Relaxed point defects in CdSe (P63mc)

Each is one defect in a periodic cell, named by the atoms that it adds and removes. Nearby atoms may have rearranged, and its site needn't be the most stable one. Unless it was free, the lattice is the bulk crystal's, which may come from another functional.

One interstitial Na atom (Cd48NaSe48, charge +1), relaxed in r2SCAN:
97
Lattice="0 0 14.152 13.0236 7.5192 0 0 15.0384 0" pbc="T T T"
Cd 2.2 6.313 0.002
Cd 6.444 6.26 0.004
Cd 4.368 9.962 0.005
Cd 6.57 13.781 0.003
Cd 10.814 13.834 0.003
Cd 8.645 17.483 0.004
Na -0.001 0.002 1.21
Se -0.001 2.503 2.617
Se 4.356 2.514 2.645
Se 8.669 10.032 2.649
Se 2.168 13.787 2.618
Se 10.858 21.304 2.629
Se 2.177 6.255 2.653
Se 6.519 6.276 2.655
Se 0.001 10.01 2.651
Se 4.329 10.023 2.656
Se 6.506 13.794 2.654
Se 10.846 13.775 2.654
Se 8.694 17.543 2.654
Cd 4.351 5.017 3.543
Cd 2.169 8.76 3.546
Cd 6.503 8.777 3.546
Cd 4.357 12.522 3.543
Cd 8.672 12.535 3.545
Cd 13.022 12.55 3.543
Cd 6.52 16.296 3.544
Cd 10.853 16.281 3.545
Cd 8.665 20.039 3.547
Cd 2.222 1.284 3.566
Cd 10.804 8.804 3.571
Cd 0.009 12.473 3.575
Se 2.163 1.248 6.199
Se 4.339 5.003 6.193
Se 2.163 8.775 6.195
Se 6.518 8.774 6.196
Se 10.858 8.767 6.203
Se 0 12.538 6.206
Se 4.329 12.536 6.192
Se 8.681 12.522 6.194
Se 13.022 12.519 6.192
Se 6.503 16.293 6.193
Se 10.858 16.294 6.195
Se 8.691 20.055 6.196
Cd 0 2.504 7.085
Cd 4.339 2.504 7.079
Cd 2.172 6.265 7.053
Cd 6.508 6.265 7.055
Cd 10.853 6.265 7.087
Cd -0.001 10.024 7.082
Cd 4.34 10.022 7.054
Cd 8.683 10.023 7.082
Cd 2.171 13.786 7.088
Cd 6.512 13.784 7.054
Cd 10.849 13.784 7.053
Cd 8.681 17.54 7.055
Se 2.178 6.275 9.708
Se 6.495 6.264 9.71
Se 4.345 10.007 9.709
Se 8.694 10.014 9.743
Se 6.524 13.783 9.709
Se 10.84 13.794 9.708
Se 4.325 17.533 9.741
Se 8.673 17.528 9.71
Se 13.021 17.556 9.743
Se 10.85 6.263 9.751
Se 13.019 10.02 9.75
Se 2.167 13.78 9.753
Cd 4.36 12.515 10.533
Cd 13.02 12.553 10.528
Cd 8.658 20.035 10.534
Cd 2.161 1.247 10.627
Cd 4.332 5.007 10.589
Cd 2.17 8.775 10.59
Cd 6.514 8.764 10.59
Cd 10.854 8.764 10.632
Cd 8.686 12.526 10.589
Cd 6.503 16.283 10.589
Cd 10.847 16.295 10.59
Cd 13.018 20.052 10.628
Se 4.469 12.448 13.202
Se 13.018 12.683 13.199
Se 8.545 19.969 13.204
Se 4.302 4.988 13.253
Se 6.54 8.744 13.255
Se 10.905 8.729 13.319
Se 2.168 8.805 13.254
Se 8.711 12.508 13.253
Se 2.106 16.25 13.314
Se 6.472 16.264 13.253
Se 10.845 16.325 13.255
Se 13.013 20.108 13.315
Cd 13.016 10.254 14.041
Cd 2.361 13.655 14.041
Cd 8.7 10.008 14.143
Cd 4.312 17.525 14.139
Cd 13.019 17.56 14.145
Cd 10.643 21.179 14.065
